Relaxed structures from a DFT study of the gas-phase protolysis Ga(CH3)3 + H2O2 → Ga(CH3)2(OOH) + CH4

They can include metastable forms and fragments. Learned potentials proposed many of the starting structures.

A free molecule (2 C, 1 Ga, 7 H and 2 O atoms, singlet), relaxed in ωB97X-D3(BJ):
12
pbc="F F F"
Ga -0.122 -0.142 -0.02
C 0.942 0.859 1.27
H 0.921 0.413 2.275
H 1.985 0.914 0.922
H 0.569 1.894 1.328
C -1.207 -1.763 0.089
H -0.594 -2.619 0.414
H -2.016 -1.64 0.827
H -1.655 -2.002 -0.886
O -0.162 0.52 -1.724
O 0.633 1.724 -1.769
H 0.706 1.842 -2.726

The reactants' complex (3 C, 1 Ga, 11 H and 2 O atoms, singlet), relaxed in ωB97X-D3(BJ):
17
pbc="F F F"
Ga 0.031 -0.162 -0.411
C 0.545 -2.063 -0.49
H 1.166 -2.346 0.374
H 1.136 -2.267 -1.399
H -0.334 -2.726 -0.513
C -1.606 0.509 -1.304
H -2.471 -0.153 -1.135
H -1.879 1.529 -0.985
H -1.448 0.55 -2.395
C 1.441 1.182 0.034
H 1.049 2.142 0.412
H 2.23 0.823 0.718
H 1.96 1.422 -0.91
O -0.91 -0.115 1.648
H -1.606 0.562 1.639
O -0.007 0.372 2.638
H 0.704 0.739 2.078
